Relaxed structures: amorphous Fe76P18Si6

A learned potential made each cell by melting and quenching, and DFT then relaxed it at 0 K.

A cell of the glass, with its volume free (Fe76P18Si6), relaxed in r2SCAN:
100
Lattice="10.6067 0 0 0 10.6067 0 0 0 10.6067" pbc="T T T"
Fe 3.053 0.865 0.103
Fe 8.065 7.081 0.108
Fe 5.145 2.232 0.235
P 1.382 7.866 0.291
P 2.352 3.091 0.422
Fe 4.25 4.353 0.383
P 5.615 6.055 0.378
Fe 3.508 9.15 0.601
Fe 0.198 3.822 0.94
Fe 0.796 10.192 0.969
Fe 3.383 6.718 1.123
Fe 8.466 9.726 1.138
Fe 7.285 1.479 1.165
P 9.428 5.594 1.323
Fe 5.746 8.123 1.311
Fe 9.739 1.446 1.504
Fe 10.047 8.005 1.642
P 4.863 0.369 1.669
Fe 7.224 5.69 1.925
Fe 0.977 6.195 1.898
Fe 1.4 1.853 2.033
Si 6.075 3.506 2.05
Fe 8.538 3.583 2.058
Fe 2.512 4.418 2.316
P 7.771 7.866 2.263
Fe 3.905 2.449 2.412
Fe 1.972 8.46 2.401
Fe 4.824 5.527 2.607
Fe 2.839 0.116 2.849
Fe 6.52 9.851 2.824
P 8.529 0.411 3.151
Fe 4.266 8.052 3.183
Fe 0.278 10.239 3.35
Fe 0.256 4.486 3.472
Fe 7.344 2.224 3.744
Fe 8.975 6.191 3.698
Fe 8.843 8.918 3.847
Fe 10.048 2.125 3.908
Fe 2.534 6.393 3.916
Si 0.348 7.713 3.864
Fe 6.647 4.609 4.095
Fe 6.702 7.349 4.146
Fe 1.895 2.773 4.207
P 4.711 10.032 4.183
P 8.82 3.976 4.481
Fe 3.861 4.132 4.729
P 4.837 6.25 4.748
Fe 2.416 8.981 4.727
Fe 3.593 1.252 5.052
P 5.498 2.643 5.098
Fe 6.812 9.645 5.345
Fe 1.198 0.818 5.435
Fe 9.241 0.346 5.493
Si 1.702 4.723 5.464
Fe 0.003 6.3 5.661
Fe 0.176 9.129 5.745
Fe 8.655 7.885 5.944
Fe 8.043 5.436 6.121
Fe 7.588 2.826 6.179
Fe 10.254 3.695 6.256
Fe 4.389 9.617 6.305
Fe 5.622 4.706 6.421
Fe 3.213 6.542 6.369
Fe 6.162 7.204 6.517
Fe 5.397 1.142 6.865
P 7.577 0.693 6.977
P 3.513 4.217 7.072
Si 2.178 9.122 7.112
Si 1.188 2.382 7.389
Fe 2.801 0.791 7.611
Fe 0.363 0.034 7.729
P 9.889 5.571 7.716
Fe 8.868 9.605 7.656
Fe 1.589 5.341 7.79
Fe 0.249 7.769 7.754
P 4.397 7.876 7.775
Fe 6.38 9.419 7.804
Fe 9.438 1.911 7.875
Fe 8.189 4.009 8.295
P 6.596 5.632 8.282
Fe 8.335 7.127 8.275
Fe 5.49 3.527 8.53
Fe 4.229 5.666 8.823
Fe 4.049 9.757 8.841
P 4.598 1.368 8.904
Fe 2.939 3.079 8.887
Fe 7.07 1.746 9.015
Fe 0.173 3.826 9.02
Fe 2.568 7.419 9.051
Fe 5.868 7.573 9.388
Fe 1.664 9.69 9.406
P 7.674 9.024 9.617
Fe 9.069 0.406 9.842
Fe 0.73 1.568 9.82
Fe 9.998 8.729 9.807
Fe 10.401 6.248 9.92
Si 8.998 2.772 10.25
Fe 2.007 5.274 10.269
Fe 5.932 10.346 10.382
Fe 6.951 4.033 10.488

A cell of the glass, with its volume free (Fe76P18Si6), relaxed in r2SCAN:
100
Lattice="10.5688 0 0 0 10.5688 0 0 0 10.5688" pbc="T T T"
Fe 2.672 0.004 0.057
P 7.518 8.08 0.138
Fe 6.165 2.621 0.167
Si 3.901 8.476 0.151
P 0.939 6.324 0.262
Fe 7.665 10.443 0.326
Fe 3.58 2.305 0.81
Fe 4.999 0.372 0.935
Fe 6.746 4.91 0.893
Fe 8.405 2.709 1.067
Fe 1.637 4.221 1.066
Fe 9.637 4.867 1.114
Fe 1.365 1.585 1.204
Fe 9.638 8.721 1.224
Fe 5.872 8.789 1.511
Fe 9.493 0.557 1.725
Fe 4.318 6.559 1.816
P 3.899 4.242 1.894
Si 1.177 9.849 2.005
Fe 7.348 6.889 2.102
P 10.484 2.944 2.182
Fe 1.547 7.418 2.229
Fe 3.454 9.001 2.287
Fe 6.976 0.894 2.495
P 6.905 3.198 2.575
Si 9.823 6.74 2.712
Fe 3.028 0.685 2.826
Fe 4.882 2.33 2.884
Fe 7.737 9.124 3.141
Fe 8.279 4.912 3.191
Fe 5.588 4.96 3.21
Fe 2.215 3.02 3.289
P 5.139 10.274 3.283
Fe 0.469 1.019 3.473
Fe 2.817 5.353 3.516
Fe 8.887 2.511 3.66
Fe 0.236 4.634 3.705
Fe 5.521 7.876 3.71
Fe 10.192 8.935 3.682
P 3.277 7.444 4.003
P 8.895 0.352 4.053
Fe 1.94 9.287 4.333
P 6.929 6.241 4.4
Fe 1.05 6.718 4.467
P 4.164 3.707 4.642
P 2.075 1.139 4.94
Fe 4.377 1.167 5.034
Fe 6.658 3.386 4.952
Fe 9.135 6.741 4.997
Fe 6.277 9.908 5.273
Si 9.011 4.097 5.37
Fe 4.778 5.896 5.45
Fe 0.441 2.757 5.498
Fe 2.246 4.573 5.649
Fe 8.681 9.334 5.648
Fe 0.178 0.067 5.703
Fe 4.215 8.624 5.749
Fe 8.701 1.571 6.116
Fe 6.859 7.62 6.09
Si 0.404 8.266 6.062
P 6.326 1.475 6.17
Fe 0.119 5.511 6.506
Fe 2.502 10.192 6.524
Fe 2.492 7.178 6.673
Fe 2.914 2.315 6.775
Fe 4.997 3.817 6.777
Fe 7.268 5.193 6.884
Fe 9.107 7.731 7.335
Fe 4.847 0.387 7.511
P 1.19 3.627 7.517
P 5.598 8.784 7.452
Fe 7.296 10.348 7.586
P 9.505 10.355 7.567
Fe 9.435 3.404 7.662
Fe 4.779 6.614 7.798
Fe 0.519 1.421 7.906
Fe 6.928 2.685 7.96
Fe 3.1 4.839 7.963
Fe 0.914 9.492 8.246
P 9.162 5.697 8.27
Fe 0.721 7.091 8.449
Fe 3.337 8.81 8.433
P 2.798 0.683 8.479
Fe 7.242 7.054 8.653
Fe 4.457 2.491 8.869
Fe 5.857 4.685 8.979
Fe 8.622 1.347 9.128
Fe 0.407 4.761 9.324
P 6.172 0.858 9.351
Fe 9.181 9.062 9.413
Fe 2.116 2.666 9.47
Fe 8.207 4.133 9.637
Fe 2.91 6.663 9.571
Fe 5.818 9.222 9.569
Si 0.149 0.197 10.233
Fe 10.338 2.645 10.268
Fe 3.859 4.607 10.275
Fe 9.317 6.752 10.278
Fe 5.55 6.749 10.373
Fe 1.33 8.536 10.529

A cell of the glass, with its volume free (Fe76P18Si6), relaxed in r2SCAN:
100
Lattice="10.5693 0 0 0 10.5693 0 0 0 10.5693" pbc="T T T"
Fe 8.348 2.406 0.022
Fe 6.053 5.399 0.293
Fe 4.278 7.577 0.325
Fe 3.083 9.971 0.449
Fe 7.251 7.643 0.643
Fe 0.177 3.973 0.674
Fe 8.463 5.015 0.671
Si 4.111 1.413 0.76
Fe 7.797 10.427 0.827
P 1.271 8.624 1.144
Fe 1.618 6.402 1.215
Fe 5.409 9.769 1.195
Fe 10.305 1.501 1.345
Fe 6.336 1.711 1.474
Fe 9.844 9.616 1.548
Fe 9.514 7.183 1.625
P 2.35 4.392 1.775
P 6.495 3.963 2.009
Fe 4.347 3.35 2.089
P 5.598 7.622 2.265
Fe 2.221 2.152 2.435
Fe 4.054 5.945 2.355
Fe 3.28 8.346 2.443
Fe 8.631 3.128 2.5
Fe 7.23 6.033 2.569
Fe 1.451 10.343 2.726
Fe 7.612 8.828 2.795
Fe 4.002 0.502 2.963
P 9.409 5.259 3.008
Fe 0.54 3.895 3.066
P 6.508 0.275 3.246
Fe 0.82 7.745 3.169
Fe 8.702 0.834 3.317
P 0.243 1.754 3.695
Fe 6.212 2.464 3.794
Fe 5.254 9.124 3.85
Si 9.778 9.354 3.905
Fe 8.894 7.201 4.042
Fe 5.267 4.766 4.085
Fe 2.591 4.957 4.084
Si 3.859 2.753 4.419
Fe 6.456 7.159 4.63
Fe 7.708 4.854 4.698
Fe 3.008 9.211 4.7
Fe 2.257 0.954 4.794
P 1.901 7.002 4.928
Fe 9.42 3.216 4.97
Fe 10.459 5.574 5.062
Fe 5.099 0.673 5.264
Fe 4.097 6.89 5.319
Fe 7.755 9.244 5.364
Fe 10.079 0.559 5.536
Fe 7.669 1.65 5.54
Fe 1.376 3.189 5.485
Fe 10.497 8.02 5.834
P 4.947 8.926 6.074
P 1.313 9.914 6.062
Fe 5.788 3.147 6.153
Fe 3.778 4.545 6.244
P 5.948 5.495 6.158
Si 8.384 6.712 6.281
Fe 3.308 2.258 6.677
Fe 1.802 5.743 6.81
P 10.466 4.374 6.942
Fe 3.509 10.426 6.925
Fe 8.065 4.32 7.055
Fe 2.45 8.099 7.052
P 8.539 0.286 7.198
Fe 6.223 7.527 7.173
Fe 6.35 10.24 7.298
Fe 9.691 2.262 7.427
Fe 8.524 8.637 7.636
Fe 1.104 0.923 7.72
P 5.151 1.479 7.663
Fe 10.303 6.658 7.921
Fe 1.49 3.219 8.056
Fe 0.265 9.148 8.065
Fe 7.273 2.196 8.169
Fe 5.682 4.974 8.255
Fe 3.717 6.487 8.265
Si 3.634 3.882 8.553
P 2.401 9.871 8.799
Fe 7.97 6.463 8.876
Fe 4.479 9.001 8.901
Fe 3.4 1.368 9.097
Fe 9.631 4.259 9.052
Fe 1.58 5.327 9.203
P 5.768 7.029 9.305
Fe 9.085 0.297 9.429
P 7.383 4.143 9.361
Fe 6.892 9.091 9.406
Si 0.15 2.111 9.668
Fe 1.99 7.725 9.661
Fe 5.993 0.744 9.772
Fe 9.319 8.366 9.946
Fe 5.339 3.094 10.119
P 10.269 6.198 10.222
Fe 0.741 10.362 10.281
Fe 2.414 2.963 10.526
Fe 3.671 5.234 10.507

A cell of the glass, with its volume free (Fe76P18Si6), relaxed in r2SCAN:
100
Lattice="10.5635 0 0 0 10.5635 0 0 0 10.5635" pbc="T T T"
Fe 6.77 7.649 0.016
Fe 8.08 5.217 0.204
Fe 3.46 9.966 0.16
Fe 5.609 5.48 0.484
P 7.723 1.082 0.696
Fe 3.42 1.904 0.715
Fe 6.205 2.915 0.737
Fe 1.845 3.974 0.869
Si 3.244 6.045 0.907
Fe 9.086 7.592 0.927
Fe 0.691 6.025 1.065
Fe 5.525 0.362 1.271
Fe 0.645 1.885 1.395
Fe 8.929 2.996 1.353
Fe 4.822 8.095 1.367
P 0.564 8.349 1.553
Fe 9.566 10.471 1.608
Fe 4.157 4.063 1.824
Fe 7.266 9.366 1.821
Fe 1.72 10.271 1.844
Fe 7.069 6.655 2.155
Si 9.085 5.182 2.421
Fe 6.693 4.252 2.639
Fe 2.503 7.756 2.586
P 3.607 0.424 2.676
Fe 7.4 1.597 2.871
Fe 5.058 2.169 2.884
Fe 2.609 2.565 2.898
Fe 4.706 6.165 2.899
Fe 0.309 3.73 3.009
P 8.7 8.08 3.143
Fe 2.252 5.347 3.21
Fe 10.549 6.863 3.209
Si 9.786 1.517 3.42
P 4.482 8.34 3.673
Fe 5.691 10.404 3.729
Fe 0.322 9.389 3.761
Fe 8.409 10.188 3.915
Fe 8.497 3.463 4.145
Fe 6.665 8.124 4.08
Fe 1.39 1.033 4.371
Fe 4.102 4.064 4.432
Fe 2.799 9.563 4.407
Fe 8.204 5.964 4.508
P 6.054 5.285 4.637
P 1.83 3.476 4.76
Fe 6.158 2.899 4.88
Si 1.622 7.276 4.869
Fe 3.789 1.395 4.988
Fe 0.04 5.286 5.038
Fe 4.182 6.72 5.258
Fe 10.395 2.676 5.422
Fe 9.388 8.049 5.356
Fe 9.878 0.255 5.852
P 5.908 0.873 5.851
Fe 4.939 9.269 5.961
Fe 6.676 6.933 6.128
Fe 7.493 9.652 6.067
Fe 2.363 5.178 6.177
Fe 1.054 9.198 6.211
Fe 7.913 1.931 6.394
P 9.03 4.121 6.365
P 2.854 10.503 6.57
Fe 1.774 2.046 6.683
Fe 6.788 4.354 6.743
Fe 0.553 6.783 6.959
Fe 8.809 6.322 7.128
Fe 2.82 7.357 7.223
Fe 5.064 2.613 7.378
P 4.981 7.419 7.431
Fe 0.406 4.453 7.65
Fe 4.565 5.159 7.631
Fe 9.559 8.771 7.728
Fe 9.951 2.216 7.786
P 8.661 0.27 7.945
P 2.825 3.654 7.895
Fe 6.063 0.31 8.005
Fe 0.741 0.202 8.115
Fe 6.841 8.582 8.114
Fe 3.956 9.415 8.278
P 1.21 8.372 8.458
Fe 3.214 1.285 8.556
Fe 8.6 4.238 8.608
Fe 6.675 6.171 8.591
Fe 7.555 2.027 9.106
Si 6.254 4.001 9.155
Fe 2.135 5.568 9.198
Fe 10.496 6.566 9.322
P 8.508 7.431 9.258
Fe 1.319 2.73 9.371
Fe 4.403 7.276 9.643
Si 5.184 1.592 9.707
Fe 3.95 3.866 9.858
Fe 8.054 9.801 9.922
Fe 9.763 1.246 10.032
P 5.578 9.51 9.981
P 10.425 4.333 10.077
Fe 10.486 9.264 10.119
P 1.572 0.649 10.232
Fe 2.192 7.922 10.482
